Relaxed structures: Fm-3m YB12(100) on Pbca HfO2(010)

1 cell of YB12(100) on 1 of HfO2(010), with [01-1] along [100]; the film is strained by −1.5% and −4.9% in the plane and +1.8% along its normal. The learned potential PET-MAD placed the film on the substrate, for up to three pairs of terminations. DFT then relaxed up to 6 Å on each side of the interface, with the rest of the substrate held and the rest of the film rigid, and the same atoms of each slab alone.

The interface (36 B, 16 Hf, 32 O and 3 Y atoms), relaxed in r2SCAN+rVV10:
87
Lattice="5.037 0 0 0 5.2138 0 0 0 44.8" pbc="T T F"
O 2.057 3.417 7.139
O 4.573 4.408 7.141
Hf 3.691 2.945 8.147
Hf 1.172 4.876 8.146
O 2.486 1.197 8.954
O 5.004 1.41 8.955
O 0.038 3.901 9.568
O 2.557 3.921 9.567
Hf 3.79 0.232 10.402
Hf 1.271 2.375 10.403
O 0.634 0.657 11.345
O 3.152 1.951 11.347
O 0.655 3.249 12.161
O 3.173 4.573 12.161
Hf 3.807 2.79 13.102
Hf 1.288 5.031 13.102
O 5.025 1.242 14.016
O 2.506 1.365 14.016
O 2.531 3.849 14.485
O 0.012 3.972 14.485
Hf 3.749 0.183 15.399
Hf 1.23 2.424 15.399
O 1.856 0.645 16.332
O 4.375 1.962 16.332
O 1.856 3.252 17.152
O 4.375 4.569 17.152
Hf 3.749 2.79 18.086
Hf 1.23 5.031 18.086
O 2.531 1.242 19
O 0.012 1.365 19
O 5.025 3.849 19.468
O 2.506 3.972 19.468
Hf 3.807 0.183 20.382
Hf 1.288 2.424 20.382
O 0.663 0.648 21.323
O 3.182 1.964 21.313
O 0.666 3.26 22.136
O 3.187 4.57 22.139
Hf 3.819 2.776 23.064
Hf 1.289 5.037 23.076
O 0.014 1.266 23.983
O 2.531 1.345 23.969
O 2.53 3.809 24.445
O 0.012 3.978 24.485
Hf 3.72 0.155 25.362
Hf 1.235 2.432 25.366
O 1.747 0.532 26.106
O 4.287 1.99 26.206
B 1.87 4.989 27.321
B 4.028 2.643 27.447
B 2.164 3.276 27.627
B 3.533 4.327 27.629
B 1.049 0.464 28.632
B 4.756 1.808 28.713
B 4.439 0.072 28.8
B 1.409 2.158 28.759
B 2.086 1.107 30.059
B 3.754 1.105 30.076
B 0.447 2.856 30.093
Y 2.962 3.702 30.126
B 0.45 4.598 30.077
B 1.36 0.163 31.339
B 4.534 2.043 31.342
B 4.675 0.303 31.412
B 1.21 1.904 31.425
B 2.031 2.773 32.636
B 3.75 2.899 32.584
B 2.154 4.519 32.577
B 3.869 4.65 32.638
B 2.947 0.238 33.898
Y 0.432 1.103 33.906
B 2.948 1.968 33.898
B 1.266 3.712 33.897
B 4.636 3.71 33.899
B 3.864 2.778 35.163
B 2.146 2.892 35.215
B 3.755 4.529 35.213
B 2.037 4.642 35.166
B 1.259 0.263 36.407
B 4.64 1.943 36.408
B 4.537 0.16 36.456
B 1.363 2.046 36.457
Y 2.95 3.708 37.633
B 2.075 1.1 37.702
B 3.816 1.096 37.701
B 0.434 2.802 37.679
B 0.432 4.621 37.68

The slab of Pbca HfO2(010) alone (16 Hf and 32 O atoms), relaxed in r2SCAN+rVV10:
48
Lattice="5.037 0 0 0 5.2138 0 0 0 33.6" pbc="T T F"
O 2.057 3.417 7.197
O 4.573 4.408 7.2
Hf 3.691 2.945 8.205
Hf 1.172 4.876 8.204
O 2.486 1.197 9.013
O 5.004 1.41 9.013
O 0.038 3.901 9.626
O 2.557 3.921 9.625
Hf 3.79 0.232 10.461
Hf 1.271 2.375 10.461
O 0.634 0.657 11.404
O 3.152 1.951 11.405
O 0.655 3.249 12.219
O 3.173 4.573 12.219
Hf 3.807 2.79 13.16
Hf 1.288 5.031 13.16
O 5.025 1.242 14.074
O 2.506 1.365 14.074
O 2.531 3.849 14.543
O 0.012 3.972 14.543
Hf 3.749 0.183 15.457
Hf 1.23 2.424 15.457
O 1.856 0.645 16.391
O 4.375 1.962 16.391
O 1.856 3.252 17.21
O 4.375 4.569 17.21
Hf 3.749 2.79 18.144
Hf 1.23 5.031 18.144
O 2.531 1.242 19.058
O 0.012 1.365 19.058
O 5.025 3.849 19.527
O 2.506 3.972 19.527
Hf 3.807 0.183 20.441
Hf 1.288 2.424 20.441
O 0.663 0.639 21.373
O 3.182 1.968 21.373
O 0.639 3.261 22.192
O 3.157 4.559 22.192
Hf 3.79 2.834 23.137
Hf 1.271 4.986 23.137
O 0.038 1.291 23.966
O 2.557 1.316 23.966
O 2.486 3.801 24.572
O 5.006 4.019 24.572
Hf 3.697 0.338 25.395
Hf 1.179 2.268 25.395
O 2.036 0.783 26.372
O 4.554 1.823 26.372

The strained slab of Fm-3m YB12(100) alone (36 B and 3 Y atoms), relaxed in r2SCAN+rVV10:
39
Lattice="5.037 0 0 0 5.2138 0 0 0 23.04" pbc="T T F"
B 3.781 2.837 6.533
B 2.216 3.266 6.493
B 3.422 4.41 6.497
B 1.855 4.838 6.532
B 0.949 0.591 7.433
B 4.689 1.872 7.433
B 4.33 0.203 7.576
B 1.309 2.259 7.574
B 1.983 1.242 8.866
B 3.657 1.224 8.867
B 0.31 2.966 8.868
B 0.293 4.709 8.868
Y 2.821 3.838 9.058
B 1.233 0.284 10.139
B 4.408 2.179 10.142
B 4.56 0.44 10.243
B 1.081 2.022 10.242
B 3.62 3.027 11.402
B 2.024 4.648 11.395
B 1.902 2.901 11.454
B 3.739 4.778 11.456
B 2.817 0.366 12.716
Y 0.302 1.231 12.725
B 2.818 2.096 12.716
B 1.137 3.84 12.716
B 4.507 3.838 12.717
B 3.735 2.906 13.982
B 2.016 3.02 14.033
B 3.625 4.657 14.032
B 1.908 4.77 13.984
B 1.129 0.391 15.225
B 4.51 2.071 15.227
B 4.408 0.288 15.274
B 1.233 2.175 15.275
B 1.946 1.228 16.521
B 3.687 1.224 16.52
B 0.304 2.93 16.497
Y 2.821 3.837 16.452
B 0.302 4.749 16.499

The interface (36 B, 16 Hf, 32 O and 3 Y atoms), relaxed in r2SCAN+rVV10:
87
Lattice="5.037 0 0 0 5.2138 0 0 0 44.8" pbc="T T F"
O 2.057 3.417 6.959
O 4.573 4.408 6.962
Hf 3.691 2.945 7.967
Hf 1.172 4.876 7.966
O 2.486 1.197 8.774
O 5.004 1.41 8.775
O 0.038 3.901 9.388
O 2.557 3.921 9.387
Hf 3.79 0.232 10.223
Hf 1.271 2.375 10.223
O 0.634 0.657 11.165
O 3.152 1.951 11.167
O 0.655 3.249 11.981
O 3.173 4.573 11.981
Hf 3.807 2.79 12.922
Hf 1.288 5.031 12.922
O 5.025 1.242 13.836
O 2.506 1.365 13.836
O 2.531 3.849 14.305
O 0.012 3.972 14.305
Hf 3.749 0.183 15.219
Hf 1.23 2.424 15.219
O 1.856 0.645 16.153
O 4.375 1.962 16.153
O 1.856 3.252 16.972
O 4.375 4.569 16.972
Hf 3.749 2.79 17.906
Hf 1.23 5.031 17.906
O 2.531 1.242 18.82
O 0.012 1.365 18.82
O 5.025 3.849 19.289
O 2.506 3.972 19.289
Hf 3.807 0.183 20.203
Hf 1.288 2.424 20.203
O 3.192 1.972 21.108
O 0.653 0.651 21.161
O 0.669 3.256 21.964
O 3.166 4.564 21.953
Hf 3.799 2.792 22.869
Hf 1.29 5.037 22.913
O 2.544 1.347 23.715
O 5.031 1.278 23.846
O 2.516 3.803 24.298
O 5.019 3.972 24.3
Hf 1.201 2.397 25.141
Hf 3.736 0.147 25.258
O 1.862 0.66 25.891
O 4.438 1.821 26.227
B 4.24 1.387 27.656
B 4.133 4.696 27.722
B 2.719 3.426 27.788
B 1.045 3.291 27.911
Y 1.719 0.549 28.03
B 3.393 2.278 28.948
B 0.151 2.232 28.952
B 0.117 4.057 29.081
B 3.428 4.062 29.183
B 0.884 1.454 30.298
B 2.628 1.463 30.295
B 0.877 4.91 30.369
B 2.621 4.918 30.385
B 0.06 0.616 31.623
B 3.447 0.632 31.623
B 1.755 2.32 31.599
Y 4.271 3.194 31.594
B 1.742 4.037 31.631
B 2.551 1.407 32.948
B 0.835 1.531 32.897
B 2.674 4.871 32.892
B 0.958 4.996 32.952
B 0.017 2.407 34.103
B 3.493 3.993 34.096
B 3.344 2.256 34.187
B 0.164 4.146 34.189
Y 1.754 0.592 35.309
B 4.272 1.467 35.46
B 0.911 3.2 35.461
B 2.599 3.206 35.46
B 4.264 4.928 35.461
B 0.244 2.171 36.74
B 3.264 4.228 36.75
B 3.627 2.557 36.898
B 4.921 3.844 36.903
B 2.357 0.024 37.807
B 1.147 1.166 37.797
B 2.717 1.614 37.826
B 0.794 4.79 37.831

The strained slab of Fm-3m YB12(100) alone (36 B and 3 Y atoms), relaxed in r2SCAN+rVV10:
39
Lattice="5.037 0 0 0 5.2138 0 0 0 24" pbc="T T F"
B 2.74 3.352 6.949
B 4.028 4.667 6.984
Y 1.683 0.516 7.121
B 4.155 1.16 7.236
B 1.085 3.189 7.215
B 0.098 2.188 8.192
B 3.312 2.208 8.218
B 0.084 4.047 8.237
B 3.4 3.956 8.426
B 0.821 1.414 9.515
B 2.539 1.376 9.516
B 0.859 4.879 9.524
B 2.588 4.826 9.601
B 0.009 0.541 10.811
B 3.396 0.557 10.825
B 1.679 2.267 10.809
Y 4.207 3.132 10.838
B 1.666 3.98 10.828
B 2.488 1.341 12.147
B 0.772 1.465 12.095
B 2.612 4.805 12.09
B 0.895 4.93 12.15
B 4.992 2.341 13.301
B 3.431 3.928 13.294
B 3.282 2.191 13.385
B 0.101 4.08 13.387
Y 1.691 0.526 14.508
B 4.21 1.401 14.658
B 0.849 3.134 14.66
B 2.537 3.141 14.659
B 4.202 4.862 14.659
B 0.182 2.106 15.938
B 3.202 4.163 15.949
B 3.564 2.492 16.096
B 4.859 3.779 16.101
B 1.085 1.101 16.995
B 2.655 1.548 17.024
B 0.732 4.724 17.029
B 2.295 5.173 17.005
